Relaxed structures from a DFT study of vanadium on W's site in free-standing monolayer WS2 (2H) under 2% biaxial compression

They can include metastable forms and reference structures, such as a clean host or a free molecule. Learned potentials proposed many of the starting structures, and made any amorphous part.

A slab (S72VW35, charge -2, net moment 1 μB), relaxed in r2SCAN+rVV10:
108
Lattice="18.6395 0 0 -9.3197 16.1423 0 0 0 19" pbc="T T F"
S 0 1.749 7.948
S 3.102 1.79 7.916
S 6.215 1.791 7.911
S 9.317 1.791 7.914
S 12.427 1.799 7.911
S 15.537 1.791 7.916
S -1.55 4.483 7.914
S 1.551 4.477 7.913
S 4.657 4.48 7.917
S 7.765 4.483 7.916
S 10.881 4.48 7.903
S 13.976 4.479 7.911
S -3.1 7.171 7.91
S -0.002 7.172 7.914
S 3.104 7.18 7.911
S 6.211 7.175 7.917
S 9.318 7.17 7.919
S 12.426 7.173 7.915
S -4.66 9.862 7.918
S -1.553 9.864 7.914
S 1.561 9.861 7.902
S 4.655 9.863 7.911
S 7.765 9.871 7.913
S 10.874 9.866 7.915
S 0 12.55 7.917
S -6.216 12.566 7.909
S -3.108 12.556 7.916
S 3.106 12.554 7.915
S 6.219 12.56 7.908
S 9.318 12.559 7.915
S -4.671 15.242 7.91
S -1.555 15.249 7.913
S 1.556 15.243 7.915
S 4.665 15.242 7.916
S -7.801 15.266 7.941
S 7.802 15.267 7.946
W 6.208 -0.001 9.5
W 12.427 0.004 9.5
W 15.537 0 9.5
W -1.554 2.689 9.5
W 1.552 2.686 9.5
W 4.663 2.681 9.5
W 7.765 2.689 9.5
W 10.874 2.697 9.5
W 13.981 2.688 9.5
W -3.106 5.381 9.5
W 0.004 5.378 9.5
W 3.101 5.385 9.5
W 6.21 5.382 9.5
W 9.334 5.366 9.5
W 12.424 5.376 9.5
W -4.652 8.061 9.5
W -1.553 8.071 9.5
W 1.553 8.079 9.5
W 4.657 8.071 9.5
W 7.761 8.078 9.5
W 10.874 8.072 9.499
W 0.014 10.747 9.5
W -6.215 10.771 9.499
W -3.106 10.763 9.5
W 3.102 10.758 9.5
W 6.211 10.768 9.499
W 9.322 10.763 9.499
W 1.554 13.45 9.5
W 4.667 13.443 9.5
W -7.768 13.458 9.499
W -4.662 13.452 9.499
W -1.557 13.456 9.5
W 7.768 13.456 9.499
V -9.314 16.136 9.499
W -6.219 16.14 9.5
W 0.004 16.139 9.5
S 0 1.749 11.051
S 3.102 1.79 11.084
S 6.215 1.791 11.089
S 9.317 1.791 11.086
S 12.427 1.799 11.089
S 15.537 1.79 11.084
S -1.55 4.482 11.087
S 1.551 4.477 11.087
S 4.657 4.48 11.083
S 7.765 4.483 11.084
S 10.881 4.48 11.097
S 13.976 4.479 11.089
S -3.1 7.171 11.09
S -0.002 7.172 11.086
S 3.104 7.18 11.089
S 6.211 7.175 11.083
S 9.319 7.171 11.081
S 12.426 7.174 11.084
S -4.66 9.862 11.081
S -1.553 9.864 11.085
S 1.561 9.861 11.098
S 4.655 9.863 11.088
S 7.766 9.871 11.086
S 10.874 9.866 11.083
S -6.217 12.566 11.09
S -3.108 12.556 11.083
S 0 12.55 11.082
S 3.106 12.554 11.084
S 6.22 12.56 11.091
S 9.318 12.559 11.083
S -4.671 15.242 11.089
S -1.555 15.249 11.086
S 1.556 15.243 11.084
S 4.665 15.241 11.084
S -7.801 15.265 11.057
S 7.804 15.266 11.053

A slab (S72VW35, charge +1, net moment 2 μB), relaxed in rev-vdW-DF2:
108
Lattice="18.6587 0 0 -9.3293 16.1589 0 0 0 19" pbc="T T F"
S 0.001 1.751 7.933
S 3.107 1.794 7.902
S 6.219 1.795 7.901
S 9.33 1.795 7.9
S 12.44 1.795 7.901
S 15.553 1.794 7.901
S -1.551 4.484 7.898
S 1.552 4.484 7.899
S 4.664 4.488 7.901
S 7.774 4.489 7.901
S 10.885 4.489 7.901
S 13.995 4.489 7.901
S -3.108 7.181 7.901
S 0.001 7.18 7.901
S 3.109 7.18 7.901
S 6.219 7.182 7.9
S 9.33 7.182 7.901
S 12.44 7.182 7.9
S -4.665 9.876 7.901
S -1.555 9.875 7.9
S 1.555 9.875 7.9
S 4.666 9.876 7.901
S 7.775 9.876 7.901
S 10.885 9.876 7.901
S -6.221 12.573 7.898
S -3.111 12.569 7.901
S 0 12.568 7.9
S 3.112 12.569 7.9
S 6.222 12.573 7.897
S 9.33 12.572 7.901
S -7.812 15.284 7.933
S -4.67 15.261 7.898
S -1.556 15.262 7.901
S 1.557 15.262 7.9
S 4.671 15.261 7.897
S 7.814 15.284 7.932
V 0 0 9.5
W 3.107 -0.001 9.5
W 6.216 0 9.5
W 9.33 0 9.5
W 12.443 -0.001 9.499
W 15.552 -0.001 9.5
W -1.552 2.692 9.5
W 1.553 2.692 9.501
W 4.664 2.692 9.5
W 7.775 2.692 9.5
W 10.885 2.692 9.5
W 13.996 2.692 9.5
W -3.107 5.384 9.5
W 0 5.383 9.5
W 3.108 5.384 9.5
W 6.219 5.387 9.5
W 9.33 5.386 9.5
W 12.44 5.387 9.5
W -4.664 8.08 9.5
W -1.554 8.08 9.5
W 1.555 8.08 9.5
W 4.665 8.08 9.5
W 7.774 8.08 9.5
W 10.886 8.08 9.5
W -6.22 10.776 9.5
W -3.109 10.773 9.5
W 0 10.773 9.5
W 3.11 10.773 9.5
W 6.221 10.776 9.5
W 9.33 10.775 9.5
W -7.774 13.469 9.5
W -4.667 13.468 9.5
W -1.555 13.466 9.5
W 1.556 13.466 9.5
W 4.668 13.468 9.499
W 7.775 13.469 9.499
S 0 1.75 11.068
S 3.107 1.794 11.099
S 6.219 1.795 11.099
S 9.33 1.795 11.099
S 12.44 1.795 11.099
S 15.553 1.794 11.099
S -1.552 4.484 11.102
S 1.552 4.484 11.103
S 4.664 4.489 11.099
S 7.775 4.489 11.099
S 10.885 4.489 11.099
S 13.995 4.488 11.099
S -3.109 7.181 11.099
S 0 7.181 11.099
S 3.109 7.181 11.099
S 6.22 7.182 11.1
S 9.33 7.182 11.099
S 12.44 7.182 11.1
S -4.665 9.877 11.099
S -1.555 9.875 11.099
S 1.555 9.875 11.099
S 4.666 9.877 11.099
S 7.775 9.876 11.099
S 10.885 9.876 11.099
S -6.222 12.573 11.102
S -3.111 12.569 11.099
S 0.001 12.568 11.099
S 3.112 12.569 11.098
S 6.222 12.573 11.102
S 9.33 12.572 11.098
S -7.813 15.284 11.068
S -4.67 15.261 11.102
S -1.556 15.261 11.099
S 1.557 15.261 11.099
S 4.671 15.261 11.102
S 7.814 15.284 11.067

A slab (S72VW35, net moment 1 μB), relaxed in rev-vdW-DF2:
108
Lattice="18.6587 0 0 -9.3293 16.1589 0 0 0 19" pbc="T T F"
S -0.001 1.749 7.936
S 3.107 1.796 7.9
S 6.22 1.794 7.901
S 9.329 1.794 7.902
S 12.441 1.795 7.902
S 15.558 1.791 7.906
S -1.551 4.488 7.895
S 1.552 4.482 7.9
S 4.662 4.487 7.904
S 7.774 4.489 7.902
S 10.886 4.488 7.903
S 13.995 4.486 7.902
S -3.108 7.18 7.903
S 0 7.179 7.903
S 3.109 7.182 7.901
S 6.22 7.182 7.902
S 9.329 7.182 7.902
S 12.44 7.183 7.902
S -4.666 9.876 7.902
S -1.555 9.876 7.901
S 1.556 9.874 7.902
S 4.664 9.875 7.901
S 7.774 9.878 7.903
S 10.886 9.875 7.901
S -6.225 12.576 7.903
S -3.11 12.568 7.9
S -0.001 12.567 7.901
S 3.111 12.57 7.902
S 6.224 12.574 7.901
S 9.328 12.569 7.899
S -7.811 15.283 7.928
S -4.674 15.261 7.902
S -1.557 15.262 7.902
S 1.558 15.261 7.903
S 4.667 15.258 7.895
S 7.814 15.286 7.936
W 3.098 0.003 9.5
W 6.216 0 9.5
W 9.33 -0.002 9.5
W 12.445 0 9.5
W -1.548 2.703 9.5
W 1.557 2.688 9.5
W 4.665 2.689 9.5
W 7.774 2.693 9.5
W 10.884 2.69 9.5
W 13.997 2.691 9.5
W -3.106 5.381 9.5
W -0.001 5.381 9.5
W 3.105 5.387 9.5
W 6.218 5.386 9.5
W 9.33 5.386 9.5
W 12.441 5.388 9.5
W -4.663 8.08 9.5
W -1.554 8.082 9.5
W 1.555 8.078 9.5
W 4.665 8.079 9.5
W 7.774 8.081 9.5
W 10.884 8.08 9.5
W -6.221 10.776 9.5
W -3.111 10.774 9.5
W 0.001 10.772 9.5
W 3.111 10.773 9.5
W 6.217 10.776 9.5
W 9.333 10.774 9.5
W -4.663 13.465 9.5
W -1.556 13.466 9.5
W 1.554 13.464 9.5
W 4.668 13.469 9.5
W 7.782 13.468 9.5
W 10.874 13.475 9.5
W 6.216 16.148 9.5
V -9.317 16.152 9.499
S -0.001 1.748 11.063
S 3.107 1.796 11.1
S 6.22 1.794 11.099
S 9.329 1.794 11.099
S 12.441 1.795 11.099
S 15.558 1.791 11.094
S -1.551 4.488 11.105
S 1.552 4.482 11.1
S 4.662 4.487 11.097
S 7.774 4.489 11.098
S 10.886 4.487 11.098
S 13.995 4.486 11.098
S -3.108 7.18 11.097
S 0 7.179 11.097
S 3.109 7.182 11.099
S 6.22 7.182 11.098
S 9.329 7.182 11.099
S 12.44 7.183 11.099
S -4.666 9.876 11.098
S -1.555 9.876 11.099
S 1.556 9.874 11.098
S 4.664 9.875 11.099
S 7.774 9.878 11.097
S 10.886 9.876 11.099
S -6.225 12.576 11.097
S -3.11 12.568 11.1
S -0.001 12.567 11.099
S 3.111 12.57 11.098
S 6.225 12.574 11.099
S 9.328 12.569 11.101
S -7.811 15.283 11.072
S -4.674 15.261 11.098
S -1.557 15.262 11.098
S 1.558 15.261 11.097
S 4.668 15.258 11.105
S 7.814 15.286 11.063

A slab (S72VW35, charge -1), relaxed in rev-vdW-DF2:
108
Lattice="18.6587 0 0 -9.3293 16.1589 0 0 0 19" pbc="T T F"
S 0 1.749 7.934
S 3.105 1.792 7.902
S 6.217 1.793 7.903
S 9.329 1.794 7.903
S 12.442 1.794 7.903
S 15.554 1.793 7.902
S -1.551 4.482 7.9
S 1.55 4.482 7.901
S 4.661 4.487 7.903
S 7.773 4.488 7.903
S 10.885 4.488 7.903
S 13.997 4.487 7.903
S -3.108 7.18 7.902
S 0 7.18 7.902
S 3.108 7.18 7.903
S 6.218 7.182 7.903
S 9.329 7.183 7.903
S 12.44 7.183 7.903
S -4.666 9.877 7.903
S -1.555 9.875 7.902
S 1.555 9.875 7.902
S 4.665 9.877 7.903
S 7.774 9.878 7.903
S 10.884 9.878 7.903
S -6.223 12.575 7.901
S -3.111 12.569 7.903
S 0 12.568 7.902
S 3.112 12.569 7.902
S 6.223 12.576 7.901
S 9.329 12.573 7.902
S -7.814 15.284 7.934
S -4.672 15.26 7.901
S -1.557 15.26 7.903
S 1.557 15.261 7.903
S 4.673 15.261 7.9
S 7.815 15.285 7.934
V 0 0 9.5
W 3.104 -0.001 9.5
W 15.555 0 9.5
W -1.551 2.688 9.499
W 1.552 2.687 9.5
W 4.662 2.691 9.5
W 7.773 2.691 9.5
W 10.885 2.691 9.5
W 13.997 2.692 9.5
W -3.105 5.384 9.5
W 0 5.384 9.5
W 3.105 5.384 9.5
W 6.217 5.386 9.5
W 9.329 5.386 9.5
W 12.441 5.386 9.5
W -4.663 8.081 9.5
W -1.554 8.079 9.5
W 1.554 8.079 9.5
W 4.663 8.08 9.5
W 7.773 8.081 9.5
W 10.885 8.081 9.5
W -6.22 10.778 9.5
W -3.109 10.773 9.5
W 0 10.773 9.5
W 3.11 10.773 9.5
W 6.219 10.778 9.5
W 9.329 10.776 9.5
W -7.778 13.471 9.5
W -4.666 13.467 9.5
W -1.555 13.465 9.5
W 1.556 13.465 9.5
W 4.667 13.467 9.5
W 7.778 13.471 9.5
W -3.114 16.156 9.5
W 0 16.157 9.5
W 3.114 16.156 9.5
S 0 1.749 11.065
S 3.105 1.792 11.097
S 6.217 1.793 11.097
S 9.329 1.794 11.097
S 12.442 1.794 11.097
S 15.554 1.793 11.097
S -1.551 4.482 11.099
S 1.55 4.481 11.099
S 4.661 4.487 11.097
S 7.773 4.488 11.097
S 10.885 4.488 11.097
S 13.997 4.487 11.097
S -3.108 7.18 11.097
S 0 7.18 11.098
S 3.108 7.18 11.098
S 6.218 7.182 11.097
S 9.329 7.183 11.097
S 12.44 7.182 11.097
S -4.665 9.877 11.097
S -1.555 9.875 11.098
S 1.555 9.875 11.098
S 4.665 9.877 11.098
S 7.774 9.878 11.097
S 10.884 9.878 11.097
S -6.224 12.575 11.099
S -3.111 12.568 11.098
S 0.001 12.568 11.098
S 3.112 12.569 11.098
S 6.224 12.576 11.099
S 9.329 12.574 11.098
S -7.814 15.284 11.065
S -4.673 15.261 11.1
S -1.557 15.26 11.098
S 1.557 15.261 11.097
S 4.673 15.261 11.099
S 7.815 15.285 11.065
